Relaxed structures from a DFT study of As on Si's site next to a vacancy of Si in Si (Fd-3m)

They can include metastable forms and reference structures, such as a clean host or a free molecule. Learned potentials proposed many of the starting structures, and made any amorphous part.

A periodic cell (AsSi214, net moment 1 μB), relaxed in HSE06:
215
Lattice="16.3327 0 0 0 0 16.3327 0 -16.3327 0" pbc="T T T"
As 0.777 -15.556 0.604
Si 11.571 -15.655 0.677
Si 6.081 -15.624 0.663
Si 14.353 -12.975 0.666
Si 3.44 -12.892 0.693
Si 8.845 -12.928 0.673
Si 0.709 -10.251 0.663
Si 6.135 -10.198 0.68
Si 11.593 -10.224 0.674
Si 3.405 -7.487 0.673
Si 8.853 -7.479 0.68
Si 14.302 -7.503 0.675
Si 0.677 -4.761 0.677
Si 11.564 -4.768 0.682
Si 6.109 -4.74 0.674
Si 14.276 -2.057 0.702
Si 3.358 -1.979 0.666
Si 8.829 -2.031 0.675
Si 4.752 -14.278 2.049
Si 10.208 -14.291 2.031
Si 2.055 -11.581 2.049
Si 7.486 -11.569 2.039
Si 12.97 -11.592 2.017
Si 10.221 -8.853 2.031
Si 15.666 -8.877 2.018
Si 4.764 -8.846 2.039
Si 2.041 -6.125 2.031
Si 7.479 -6.112 2.031
Si 12.928 -6.141 2.034
Si 4.741 -3.362 2.017
Si 10.192 -3.404 2.034
Si 7.456 -0.667 2.018
Si 15.646 -14.354 2.071
Si 15.641 -3.42 2.051
Si 1.979 -0.686 2.071
Si 12.913 -0.691 2.051
Si 14.272 -15.682 3.429
Si 3.38 -15.649 3.395
Si 8.831 -15.648 3.385
Si 0.683 -12.952 3.395
Si 6.126 -12.922 3.411
Si 11.586 -12.937 3.383
Si 3.411 -10.207 3.411
Si 8.854 -10.209 3.396
Si 14.301 -10.218 3.393
Si 0.685 -7.501 3.385
Si 6.124 -7.478 3.396
Si 11.57 -7.494 3.403
Si 8.839 -4.763 3.403
Si 14.282 -4.783 3.405
Si 3.396 -4.746 3.383
Si 0.651 -2.061 3.429
Si 11.55 -2.05 3.405
Si 6.115 -2.032 3.393
Si 10.226 -11.572 4.748
Si 4.761 -6.107 4.748
Si 2.04 -14.293 4.773
Si 7.491 -14.287 4.765
Si 12.92 -14.296 4.77
Si 4.771 -11.562 4.772
Si 15.656 -11.58 4.755
Si 12.937 -8.856 4.758
Si 2.046 -8.841 4.765
Si 7.492 -8.841 4.754
Si 10.206 -6.127 4.761
Si 15.653 -6.146 4.755
Si 2.037 -3.412 4.77
Si 7.476 -3.395 4.758
Si 12.92 -3.413 4.762
Si 4.752 -0.677 4.755
Si 10.187 -0.679 4.755
Si 15.635 -0.698 4.791
Si 0.675 -15.657 6.128
Si 6.122 -15.65 6.116
Si 11.549 -15.656 6.124
Si 3.406 -12.927 6.125
Si 8.867 -12.928 6.118
Si 14.29 -12.934 6.121
Si 0.683 -10.211 6.116
Si 6.136 -10.197 6.125
Si 11.577 -10.213 6.123
Si 3.404 -7.466 6.118
Si 8.848 -7.485 6.125
Si 14.294 -7.497 6.126
Si 0.677 -4.783 6.123
Si 6.12 -4.756 6.123
Si 11.564 -4.769 6.129
Si 14.273 -2.06 6.14
Si 3.399 -2.042 6.121
Si 8.836 -2.039 6.126
Si 4.769 -14.288 7.48
Si 10.21 -14.291 7.501
Si 15.648 -14.293 7.483
Si 2.045 -11.564 7.48
Si 7.509 -11.561 7.474
Si 12.936 -11.573 7.489
Si 15.657 -8.855 7.49
Si 4.772 -8.824 7.474
Si 10.215 -8.847 7.483
Si 2.042 -6.123 7.501
Si 7.485 -6.118 7.483
Si 12.931 -6.132 7.486
Si 4.759 -3.397 7.489
Si 10.201 -3.401 7.486
Si 15.645 -3.426 7.484
Si 2.039 -0.685 7.483
Si 7.478 -0.675 7.49
Si 12.907 -0.687 7.484
Si 14.276 -15.657 8.832
Si 3.402 -15.65 8.836
Si 0.683 -12.93 8.836
Si 6.145 -12.923 8.824
Si 3.41 -10.187 8.824
Si 0.675 -2.057 8.832
Si 8.837 -15.648 8.86
Si 11.586 -12.935 8.862
Si 8.861 -10.205 8.851
Si 14.298 -10.216 8.854
Si 0.685 -7.496 8.86
Si 6.128 -7.471 8.851
Si 11.573 -7.49 8.851
Si 8.842 -4.759 8.851
Si 14.288 -4.778 8.858
Si 3.398 -4.747 8.862
Si 6.117 -2.034 8.854
Si 11.555 -2.044 8.858
Si 2.045 -14.288 10.192
Si 7.474 -14.28 10.219
Si 12.952 -14.299 10.228
Si 10.224 -11.569 10.217
Si 15.664 -11.579 10.213
Si 4.795 -11.538 10.156
Si 2.053 -8.858 10.219
Si 12.938 -8.852 10.213
Si 7.498 -8.835 10.206
Si 4.764 -6.109 10.217
Si 10.21 -6.123 10.207
Si 15.656 -6.134 10.224
Si 2.034 -3.381 10.228
Si 7.481 -3.394 10.213
Si 12.923 -3.41 10.213
Si 4.753 -0.669 10.213
Si 10.199 -0.677 10.224
Si 15.63 -0.703 10.169
Si 0.655 -15.677 11.507
Si 3.44 -12.893 11.493
Si 11.576 -15.654 11.581
Si 6.096 -15.634 11.582
Si 8.853 -12.926 11.571
Si 14.334 -12.947 11.596
Si 0.699 -10.237 11.582
Si 6.136 -10.197 11.558
Si 11.592 -10.215 11.584
Si 3.407 -7.48 11.571
Si 8.855 -7.478 11.576
Si 14.301 -7.505 11.586
Si 0.679 -4.757 11.581
Si 11.564 -4.768 11.578
Si 6.117 -4.74 11.584
Si 3.385 -1.999 11.596
Si 8.827 -2.032 11.586
Si 14.287 -2.046 11.566
Si 10.21 -14.29 12.935
Si 15.726 -14.327 12.944
Si 4.719 -14.241 12.917
Si 2.092 -11.613 12.917
Si 7.493 -11.559 12.925
Si 12.964 -11.588 12.942
Si 15.673 -8.879 12.942
Si 4.774 -8.84 12.925
Si 10.222 -8.847 12.932
Si 2.043 -6.122 12.935
Si 7.485 -6.11 12.932
Si 12.937 -6.132 12.935
Si 4.745 -3.369 12.942
Si 10.201 -3.396 12.935
Si 15.651 -3.389 12.941
Si 7.454 -0.659 12.942
Si 12.944 -0.682 12.941
Si 2.005 -0.607 12.944
Si 14.323 -15.66 14.303
Si 8.837 -15.644 14.294
Si 3.09 -15.289 14.273
Si 1.043 -13.243 14.273
Si 6.121 -12.915 14.275
Si 11.582 -12.937 14.295
Si 14.411 -10.327 14.311
Si 3.418 -10.212 14.275
Si 8.856 -10.203 14.291
Si 0.689 -7.495 14.294
Si 6.129 -7.477 14.291
Si 11.601 -7.512 14.299
Si 3.396 -4.75 14.295
Si 14.293 -4.764 14.295
Si 8.82 -4.732 14.3
Si 0.673 -2.009 14.304
Si 11.569 -2.04 14.295
Si 6.006 -1.922 14.311
Si 7.471 -14.278 15.646
Si 15.868 -11.777 15.625
Si 4.776 -11.557 15.646
Si 10.216 -11.572 15.648
Si 2.055 -8.861 15.645
Si 12.996 -8.911 15.642
Si 4.761 -6.116 15.648
Si 10.21 -6.123 15.646
Si 15.656 -6.131 15.65
Si 7.421 -3.337 15.642
Si 10.202 -0.677 15.65
Si 4.556 -0.465 15.625
Si 12.947 -14.302 15.65
Si 7.495 -8.837 15.65
Si 2.03 -3.386 15.65
Si 12.925 -3.408 15.655
Si 15.646 -0.686 15.71

A periodic cell (AsSi214, charge +1), relaxed in HSE06:
215
Lattice="16.3327 0 0 0 0 16.3327 0 -16.3327 0" pbc="T T T"
Si 3.396 -12.935 0.537
As 0.774 -15.56 0.587
Si 11.568 -15.657 0.685
Si 6.134 -15.648 0.676
Si 14.314 -12.965 0.687
Si 8.853 -12.93 0.676
Si 0.685 -10.198 0.676
Si 6.129 -10.204 0.676
Si 11.581 -10.218 0.68
Si 3.403 -7.48 0.676
Si 8.844 -7.489 0.68
Si 14.293 -7.488 0.68
Si 0.676 -4.764 0.685
Si 6.114 -4.752 0.68
Si 11.561 -4.772 0.685
Si 14.268 -2.065 0.711
Si 3.368 -2.019 0.687
Si 8.844 -2.039 0.68
Si 4.703 -14.313 1.971
Si 10.208 -14.293 2.041
Si 2.019 -11.629 1.972
Si 7.479 -11.576 2.029
Si 12.947 -11.583 2.037
Si 4.757 -8.854 2.029
Si 10.208 -8.856 2.036
Si 15.651 -8.847 2.043
Si 2.04 -6.124 2.041
Si 7.477 -6.124 2.036
Si 12.922 -6.136 2.043
Si 4.75 -3.386 2.038
Si 10.196 -3.41 2.043
Si 7.485 -0.682 2.043
Si 15.636 -14.359 2.058
Si 15.637 -3.425 2.056
Si 1.973 -0.697 2.058
Si 12.908 -0.695 2.056
Si 3.368 -15.658 3.379
Si 8.844 -15.652 3.4
Si 14.268 -15.683 3.426
Si 0.674 -12.965 3.379
Si 6.086 -12.932 3.36
Si 11.575 -12.936 3.399
Si 3.401 -10.246 3.36
Si 8.843 -10.215 3.397
Si 14.294 -10.214 3.4
Si 0.681 -7.488 3.4
Si 6.118 -7.489 3.397
Si 11.564 -7.496 3.404
Si 3.397 -4.758 3.399
Si 8.837 -4.769 3.404
Si 14.279 -4.782 3.414
Si 0.65 -2.065 3.426
Si 11.55 -2.053 3.414
Si 6.119 -2.039 3.4
Si 7.463 -14.294 4.738
Si 4.755 -11.578 4.748
Si 15.656 -11.583 4.747
Si 2.039 -8.869 4.739
Si 4.75 -0.676 4.747
Si 2.037 -14.296 4.762
Si 12.922 -14.297 4.772
Si 10.21 -11.573 4.755
Si 12.93 -8.855 4.763
Si 7.485 -8.848 4.755
Si 4.759 -6.122 4.756
Si 10.204 -6.129 4.763
Si 15.65 -6.136 4.771
Si 2.036 -3.411 4.772
Si 7.478 -3.402 4.763
Si 12.922 -3.411 4.772
Si 10.196 -0.682 4.771
Si 15.637 -0.695 4.786
Si 0.676 -15.657 6.125
Si 6.114 -15.652 6.112
Si 11.561 -15.657 6.133
Si 3.399 -12.933 6.118
Si 8.84 -12.933 6.107
Si 14.295 -12.936 6.119
Si 0.681 -10.218 6.113
Si 6.123 -10.21 6.11
Si 11.57 -10.214 6.124
Si 3.4 -7.492 6.108
Si 8.844 -7.488 6.123
Si 14.289 -7.496 6.13
Si 0.676 -4.772 6.133
Si 6.119 -4.763 6.124
Si 11.563 -4.77 6.131
Si 14.279 -2.053 6.143
Si 3.397 -2.038 6.119
Si 8.837 -2.043 6.13
Si 4.764 -14.289 7.479
Si 10.205 -14.29 7.489
Si 15.653 -14.293 7.485
Si 2.044 -11.568 7.479
Si 7.492 -11.566 7.471
Si 12.938 -11.573 7.483
Si 15.658 -8.856 7.485
Si 4.767 -8.841 7.471
Si 10.212 -8.847 7.482
Si 2.043 -6.128 7.489
Si 7.486 -6.121 7.482
Si 12.931 -6.129 7.49
Si 4.759 -3.395 7.483
Si 10.204 -3.402 7.49
Si 15.65 -3.41 7.497
Si 2.04 -0.68 7.485
Si 7.477 -0.675 7.485
Si 12.922 -0.682 7.497
Si 8.844 -15.652 8.849
Si 14.293 -15.652 8.849
Si 3.403 -15.648 8.841
Si 0.685 -12.93 8.841
Si 6.134 -12.926 8.831
Si 3.407 -10.199 8.831
Si 8.853 -10.207 8.84
Si 0.681 -7.489 8.849
Si 6.125 -7.479 8.84
Si 11.571 -7.488 8.849
Si 8.844 -4.762 8.849
Si 0.681 -2.039 8.849
Si 11.586 -12.933 8.853
Si 14.297 -10.215 8.85
Si 14.289 -4.769 8.857
Si 3.4 -4.747 8.853
Si 6.118 -2.036 8.85
Si 11.564 -2.043 8.857
Si 2.048 -14.284 10.202
Si 7.489 -14.279 10.205
Si 12.955 -14.293 10.231
Si 10.223 -11.566 10.202
Si 15.665 -11.576 10.215
Si 4.784 -11.549 10.18
Si 2.054 -8.844 10.205
Si 7.496 -8.837 10.198
Si 12.939 -8.848 10.209
Si 4.767 -6.11 10.202
Si 10.212 -6.121 10.208
Si 15.658 -6.124 10.217
Si 2.039 -3.378 10.23
Si 7.485 -3.394 10.209
Si 12.93 -3.402 10.216
Si 4.757 -0.668 10.214
Si 10.209 -0.675 10.217
Si 15.651 -0.682 10.208
Si 3.425 -12.907 11.529
Si 11.581 -15.652 11.579
Si 0.685 -15.648 11.56
Si 6.129 -15.648 11.565
Si 8.863 -12.926 11.56
Si 14.334 -12.932 11.607
Si 0.685 -10.204 11.565
Si 6.137 -10.196 11.557
Si 11.584 -10.21 11.571
Si 3.407 -7.47 11.56
Si 8.853 -7.479 11.568
Si 14.297 -7.489 11.576
Si 0.681 -4.752 11.579
Si 11.57 -4.763 11.575
Si 6.123 -4.749 11.571
Si 3.401 -2 11.606
Si 8.843 -2.036 11.576
Si 14.294 -2.039 11.575
Si 10.215 -14.288 12.929
Si 4.782 -14.237 12.912
Si 2.095 -11.551 12.913
Si 12.946 -11.578 12.939
Si 7.513 -11.549 12.91
Si 15.665 -8.854 12.937
Si 4.784 -8.819 12.91
Si 10.223 -8.841 12.927
Si 2.044 -6.118 12.929
Si 7.492 -6.11 12.927
Si 12.938 -6.122 12.934
Si 4.755 -3.387 12.939
Si 10.211 -3.394 12.934
Si 15.656 -3.386 12.944
Si 7.479 -0.668 12.937
Si 12.947 -0.676 12.944
Si 15.723 -14.313 12.991
Si 2.019 -0.612 12.989
Si 14.315 -15.658 14.326
Si 8.853 -15.648 14.291
Si 3.4 -15.513 14.294
Si 0.825 -12.936 14.298
Si 6.164 -12.907 14.269
Si 11.575 -12.933 14.294
Si 3.426 -10.168 14.268
Si 8.863 -10.199 14.287
Si 14.334 -10.246 14.293
Si 0.685 -7.48 14.291
Si 6.134 -7.47 14.287
Si 11.586 -7.492 14.294
Si 3.399 -4.758 14.294
Si 14.295 -4.758 14.297
Si 8.841 -4.747 14.294
Si 0.674 -2.019 14.326
Si 6.087 -2 14.293
Si 11.575 -2.038 14.297
Si 7.492 -14.284 15.645
Si 4.781 -11.551 15.599
Si 10.215 -11.568 15.65
Si 2.048 -8.841 15.645
Si 7.488 -8.844 15.64
Si 4.764 -6.118 15.65
Si 12.932 -14.296 15.657
Si 15.722 -11.629 15.674
Si 12.955 -8.869 15.655
Si 10.205 -6.128 15.651
Si 15.653 -6.124 15.654
Si 2.037 -3.401 15.657
Si 7.463 -3.378 15.655
Si 12.922 -3.411 15.658
Si 10.208 -0.68 15.654
Si 15.636 -0.697 15.72
Si 4.704 -0.612 15.675

A periodic cell (AsSi214, charge -1), relaxed in HSE06:
215
Lattice="16.3327 0 0 0 0 16.3327 0 -16.3327 0" pbc="T T T"
Si 0.691 -15.679 0.648
Si 14.318 -2.051 0.648
Si 6.114 -15.658 0.674
Si 11.574 -15.655 0.67
Si 3.397 -12.958 0.67
Si 8.845 -12.93 0.68
Si 14.294 -12.935 0.67
Si 0.683 -10.208 0.68
Si 6.119 -10.204 0.698
Si 11.569 -10.206 0.68
Si 3.403 -7.481 0.684
Si 8.843 -7.48 0.698
Si 14.297 -7.475 0.674
Si 0.691 -4.763 0.666
Si 6.12 -4.764 0.684
Si 11.597 -4.758 0.67
Si 3.402 -2.052 0.666
Si 8.847 -2.044 0.681
Si 4.76 -14.3 2.049
Si 10.209 -14.293 2.035
Si 15.662 -14.305 2.013
Si 2.046 -11.564 2.042
Si 7.484 -11.568 2.048
Si 12.932 -11.57 2.035
Si 10.207 -8.845 2.048
Si 15.658 -8.834 2.043
Si 2.043 -6.116 2.048
Si 12.939 -6.12 2.049
Si 4.756 -3.404 2.048
Si 10.203 -3.407 2.042
Si 15.664 -3.405 2.035
Si 2.044 -0.692 2.035
Si 7.473 -0.686 2.043
Si 12.944 -0.691 2.013
Si 4.759 -8.832 2.061
Si 7.471 -6.119 2.062
Si 3.398 -15.665 3.411
Si 14.291 -15.652 3.381
Si 8.836 -15.648 3.395
Si 0.678 -12.933 3.384
Si 6.114 -12.922 3.407
Si 11.563 -12.924 3.398
Si 3.39 -10.177 3.431
Si 8.838 -10.198 3.412
Si 14.287 -10.197 3.395
Si 0.681 -7.469 3.419
Si 6.101 -7.462 3.44
Si 11.561 -7.475 3.408
Si 3.393 -4.754 3.424
Si 8.816 -4.751 3.432
Si 14.305 -4.759 3.411
Si 0.685 -2.046 3.409
Si 6.108 -2.042 3.419
Si 11.572 -2.039 3.385
Si 12.928 -14.289 4.749
Si 15.653 -11.563 4.745
Si 10.202 -0.681 4.745
Si 15.645 -0.673 4.75
Si 2.038 -14.284 4.754
Si 7.477 -14.286 4.764
Si 4.756 -11.552 4.773
Si 10.201 -11.562 4.766
Si 2.043 -8.786 4.822
Si 7.473 -8.834 4.776
Si 12.925 -8.837 4.764
Si 4.736 -6.097 4.823
Si 10.191 -6.117 4.774
Si 15.667 -6.104 4.796
Si 2.036 -3.397 4.797
Si 7.426 -3.404 4.822
Si 12.923 -3.399 4.755
Si 4.743 -0.694 4.796
Si 6.122 -15.654 6.127
Si 0.658 -15.628 6.109
Si 11.551 -15.64 6.108
Si 3.4 -12.928 6.124
Si 8.831 -12.915 6.127
Si 14.279 -12.912 6.108
Si 0.679 -10.207 6.117
Si 6.1 -10.176 6.143
Si 11.555 -10.191 6.127
Si 8.816 -7.461 6.143
Si 14.293 -7.483 6.127
Si 11.568 -4.76 6.125
Si 8.846 -2.04 6.117
Si 14.268 -2.019 6.11
Si 3.353 -7.372 6.246
Si 0.69 -4.746 6.19
Si 6.012 -4.714 6.246
Si 3.385 -2.051 6.19
Si 4.753 -14.3 7.486
Si 10.197 -14.281 7.481
Si 15.639 -14.266 7.47
Si 2.042 -11.563 7.485
Si 7.466 -11.551 7.491
Si 12.92 -11.558 7.481
Si 15.654 -8.855 7.479
Si 4.737 -8.803 7.511
Si 10.19 -8.827 7.491
Si 7.442 -6.098 7.511
Si 12.939 -6.114 7.486
Si 10.203 -3.402 7.485
Si 15.628 -3.351 7.479
Si 1.99 -0.656 7.479
Si 7.494 -0.682 7.479
Si 12.905 -0.667 7.47
Si 2.045 -5.95 7.718
Si 4.589 -3.405 7.718
Si 8.848 -15.652 8.844
Si 14.267 -15.628 8.814
Si 0.682 -12.928 8.842
Si 6.117 -12.933 8.847
Si 11.553 -12.914 8.842
Si 14.291 -10.209 8.844
Si 0.666 -7.492 8.844
Si 11.572 -7.477 8.847
Si 6.132 -2.026 8.844
Si 11.568 -2.043 8.843
Si 3.401 -15.674 8.852
Si 3.396 -10.2 8.855
Si 8.815 -10.176 8.856
Si 6.049 -7.41 8.888
Si 8.84 -4.757 8.856
Si 14.313 -4.762 8.853
As 0.763 -2.123 8.924
Si 3.078 -4.438 9.475
Si 15.636 -0.664 10.14
Si 2.046 -14.297 10.198
Si 7.49 -14.289 10.206
Si 12.92 -14.281 10.2
Si 4.761 -11.569 10.209
Si 10.19 -11.55 10.207
Si 15.655 -11.57 10.206
Si 12.928 -8.851 10.206
Si 2.041 -8.839 10.218
Si 7.443 -8.804 10.219
Si 10.208 -6.121 10.209
Si 15.661 -6.147 10.22
Si 7.478 -3.401 10.218
Si 12.936 -3.407 10.198
Si 4.786 -0.689 10.22
Si 10.209 -0.684 10.206
Si 4.677 -6.038 10.29
Si 0.943 -4.811 11.28
Si 3.45 -2.304 11.28
Si 0.708 -15.706 11.531
Si 14.345 -2.069 11.531
Si 11.586 -15.667 11.562
Si 6.133 -15.646 11.568
Si 3.403 -12.937 11.567
Si 8.856 -12.936 11.568
Si 14.307 -12.947 11.562
Si 0.684 -10.21 11.571
Si 6.131 -10.219 11.576
Si 11.575 -10.217 11.568
Si 3.422 -7.52 11.612
Si 8.858 -7.492 11.576
Si 14.285 -7.494 11.568
Si 6.16 -4.783 11.612
Si 11.576 -4.764 11.567
Si 8.85 -2.045 11.571
Si 15.821 -3.474 12.743
Si 2.113 -0.849 12.743
Si 4.766 -14.3 12.926
Si 10.221 -14.304 12.925
Si 15.678 -14.329 12.905
Si 2.045 -11.576 12.931
Si 7.493 -11.581 12.933
Si 12.943 -11.582 12.925
Si 10.22 -8.854 12.933
Si 15.654 -8.849 12.93
Si 2.036 -6.14 12.901
Si 12.939 -6.127 12.926
Si 4.779 -3.397 12.901
Si 10.215 -3.405 12.931
Si 7.488 -0.682 12.93
Si 12.968 -0.706 12.905
Si 4.779 -8.878 12.954
Si 7.517 -6.14 12.954
Si 3.395 -15.739 14.193
Si 14.378 -4.756 14.194
Si 0.724 -2.085 14.198
Si 8.854 -15.659 14.289
Si 14.309 -15.67 14.274
Si 0.688 -12.954 14.278
Si 6.122 -12.937 14.296
Si 11.577 -12.938 14.286
Si 3.405 -10.225 14.308
Si 8.85 -10.211 14.296
Si 14.298 -10.214 14.289
Si 0.689 -7.487 14.286
Si 6.134 -7.495 14.302
Si 11.576 -7.483 14.296
Si 3.415 -4.776 14.254
Si 8.864 -4.766 14.308
Si 6.126 -2.05 14.286
Si 11.593 -2.048 14.279
Si 2.058 -14.344 15.601
Si 12.943 -14.304 15.638
Si 15.662 -11.58 15.645
Si 4.762 -6.123 15.645
Si 15.661 -6.12 15.633
Si 2.056 -3.417 15.62
Si 12.983 -3.419 15.601
Si 4.759 -0.689 15.632
Si 10.219 -0.69 15.645
Si 15.691 -0.719 15.592
Si 7.488 -14.298 15.653
Si 4.766 -11.58 15.669
Si 10.213 -11.574 15.65
Si 7.49 -8.851 15.667
Si 2.044 -8.847 15.654
Si 12.937 -8.849 15.653
Si 10.219 -6.127 15.669
Si 7.486 -3.405 15.654

A periodic cell (AsSi214, charge +1), relaxed in HSE06:
215
Lattice="16.3327 0 0 0 0 16.3327 0 -16.3327 0" pbc="T T T"
As 0.78 -15.552 0.615
Si 11.571 -15.658 0.677
Si 6.109 -15.645 0.651
Si 14.342 -12.973 0.669
Si 8.854 -12.931 0.671
Si 0.688 -10.224 0.651
Si 6.138 -10.195 0.691
Si 11.59 -10.223 0.674
Si 3.402 -7.479 0.671
Si 8.848 -7.485 0.68
Si 14.295 -7.498 0.673
Si 0.675 -4.761 0.677
Si 11.562 -4.771 0.681
Si 6.11 -4.742 0.674
Si 14.276 -2.056 0.705
Si 3.36 -1.99 0.669
Si 8.835 -2.038 0.673
Si 3.578 -12.755 0.819
Si 10.21 -14.294 2.034
Si 7.492 -11.574 2.032
Si 12.963 -11.59 2.02
Si 10.218 -8.855 2.029
Si 15.654 -8.865 2.025
Si 4.759 -8.841 2.032
Si 2.038 -6.122 2.034
Si 7.478 -6.115 2.029
Si 12.924 -6.14 2.035
Si 4.743 -3.37 2.02
Si 10.193 -3.409 2.035
Si 7.468 -0.679 2.025
Si 15.634 -14.36 2.07
Si 4.761 -14.337 2.054
Si 1.996 -11.572 2.054
Si 15.638 -3.423 2.052
Si 1.973 -0.699 2.07
Si 12.91 -0.694 2.052
Si 3.363 -15.668 3.41
Si 8.837 -15.653 3.385
Si 14.265 -15.686 3.433
Si 0.664 -12.97 3.41
Si 6.125 -12.912 3.407
Si 11.584 -12.938 3.386
Si 3.421 -10.207 3.407
Si 8.854 -10.209 3.396
Si 14.295 -10.218 3.393
Si 0.68 -7.496 3.385
Si 6.124 -7.479 3.396
Si 11.566 -7.495 3.402
Si 8.838 -4.766 3.402
Si 14.279 -4.784 3.407
Si 3.395 -4.748 3.386
Si 0.647 -2.067 3.433
Si 11.549 -2.054 3.407
Si 6.115 -2.038 3.393
Si 10.222 -11.574 4.748
Si 4.758 -6.111 4.748
Si 2.037 -14.296 4.782
Si 7.485 -14.3 4.759
Si 12.917 -14.298 4.772
Si 4.763 -11.569 4.773
Si 15.647 -11.578 4.759
Si 12.932 -8.856 4.759
Si 2.032 -8.847 4.759
Si 7.489 -8.844 4.752
Si 10.204 -6.129 4.76
Si 15.649 -6.143 4.759
Si 2.035 -3.415 4.772
Si 7.476 -3.4 4.759
Si 12.919 -3.414 4.764
Si 4.754 -0.686 4.759
Si 10.189 -0.684 4.759
Si 15.633 -0.7 4.791
Si 0.67 -15.663 6.132
Si 6.118 -15.655 6.119
Si 11.551 -15.659 6.126
Si 3.402 -12.931 6.131
Si 8.859 -12.929 6.112
Si 14.286 -12.937 6.123
Si 0.678 -10.214 6.119
Si 6.134 -10.199 6.123
Si 11.573 -10.214 6.122
Si 3.404 -7.474 6.112
Si 8.846 -7.487 6.124
Si 14.29 -7.497 6.126
Si 0.674 -4.782 6.126
Si 6.118 -4.76 6.122
Si 11.562 -4.771 6.129
Si 14.272 -2.061 6.142
Si 3.395 -2.047 6.123
Si 8.835 -2.043 6.126
Si 4.768 -14.291 7.482
Si 10.206 -14.293 7.496
Si 15.646 -14.294 7.485
Si 2.042 -11.564 7.482
Si 7.505 -11.565 7.472
Si 12.933 -11.574 7.488
Si 15.654 -8.854 7.489
Si 4.768 -8.828 7.472
Si 10.213 -8.848 7.481
Si 2.039 -6.126 7.496
Si 7.484 -6.12 7.481
Si 12.929 -6.132 7.486
Si 4.759 -3.4 7.488
Si 10.201 -3.403 7.486
Si 15.645 -3.423 7.488
Si 2.039 -0.686 7.485
Si 7.479 -0.679 7.489
Si 12.91 -0.688 7.488
Si 3.401 -15.652 8.837
Si 14.279 -15.657 8.837
Si 0.681 -12.931 8.837
Si 6.143 -12.925 8.824
Si 3.408 -10.189 8.824
Si 8.859 -10.206 8.847
Si 6.126 -7.474 8.847
Si 11.571 -7.49 8.849
Si 8.842 -4.761 8.849
Si 0.675 -2.053 8.837
Si 8.84 -15.652 8.856
Si 11.583 -12.935 8.858
Si 14.295 -10.216 8.852
Si 0.681 -7.493 8.856
Si 14.287 -4.776 8.857
Si 3.397 -4.749 8.858
Si 6.117 -2.038 8.852
Si 11.556 -2.046 8.857
Si 2.045 -14.287 10.192
Si 7.48 -14.281 10.212
Si 12.952 -14.299 10.228
Si 10.223 -11.569 10.211
Si 15.662 -11.579 10.211
Si 4.793 -11.54 10.157
Si 2.051 -8.853 10.212
Si 12.937 -8.851 10.211
Si 7.497 -8.836 10.201
Si 4.764 -6.11 10.211
Si 10.21 -6.123 10.206
Si 15.655 -6.13 10.222
Si 2.034 -3.381 10.228
Si 7.482 -3.396 10.211
Si 12.924 -3.409 10.213
Si 4.754 -0.671 10.211
Si 10.202 -0.678 10.222
Si 15.634 -0.698 10.18
Si 0.664 -15.669 11.52
Si 3.438 -12.895 11.496
Si 11.578 -15.655 11.58
Si 6.109 -15.642 11.571
Si 8.857 -12.929 11.565
Si 14.334 -12.943 11.598
Si 0.691 -10.224 11.571
Si 6.135 -10.197 11.553
Si 11.589 -10.215 11.578
Si 3.404 -7.476 11.565
Si 8.854 -7.479 11.571
Si 14.298 -7.501 11.582
Si 0.678 -4.754 11.58
Si 11.565 -4.768 11.576
Si 6.118 -4.743 11.578
Si 3.39 -1.999 11.598
Si 8.832 -2.035 11.582
Si 14.288 -2.045 11.568
Si 10.213 -14.291 12.932
Si 4.736 -14.245 12.903
Si 2.087 -11.597 12.903
Si 7.501 -11.555 12.914
Si 12.958 -11.586 12.939
Si 15.669 -8.872 12.938
Si 4.778 -8.831 12.914
Si 10.222 -8.845 12.927
Si 2.042 -6.12 12.932
Si 7.488 -6.11 12.927
Si 12.936 -6.129 12.933
Si 4.747 -3.375 12.939
Si 10.204 -3.397 12.933
Si 15.651 -3.386 12.942
Si 7.461 -0.664 12.938
Si 12.946 -0.681 12.942
Si 15.724 -14.325 12.954
Si 2.008 -0.609 12.954
Si 8.845 -15.65 14.288
Si 14.323 -15.658 14.311
Si 3.17 -15.336 14.278
Si 0.997 -13.163 14.278
Si 6.146 -12.93 14.258
Si 11.581 -12.938 14.292
Si 14.389 -10.306 14.304
Si 3.402 -10.187 14.258
Si 8.86 -10.205 14.285
Si 0.682 -7.487 14.288
Si 6.128 -7.473 14.285
Si 11.596 -7.508 14.295
Si 3.395 -4.751 14.293
Si 14.292 -4.761 14.294
Si 8.825 -4.737 14.296
Si 0.675 -2.01 14.311
Si 11.572 -2.04 14.294
Si 6.027 -1.944 14.304
Si 7.486 -14.282 15.643
Si 15.828 -11.744 15.629
Si 10.219 -11.571 15.646
Si 4.792 -11.541 15.587
Si 12.984 -8.901 15.643
Si 2.05 -8.846 15.643
Si 7.492 -8.841 15.636
Si 4.762 -6.114 15.646
Si 10.206 -6.127 15.644
Si 15.652 -6.128 15.65
Si 7.432 -3.348 15.643
Si 10.205 -0.68 15.65
Si 4.588 -0.504 15.629
Si 12.942 -14.302 15.651
Si 2.031 -3.39 15.651
Si 12.925 -3.408 15.655
Si 15.648 -0.684 15.713
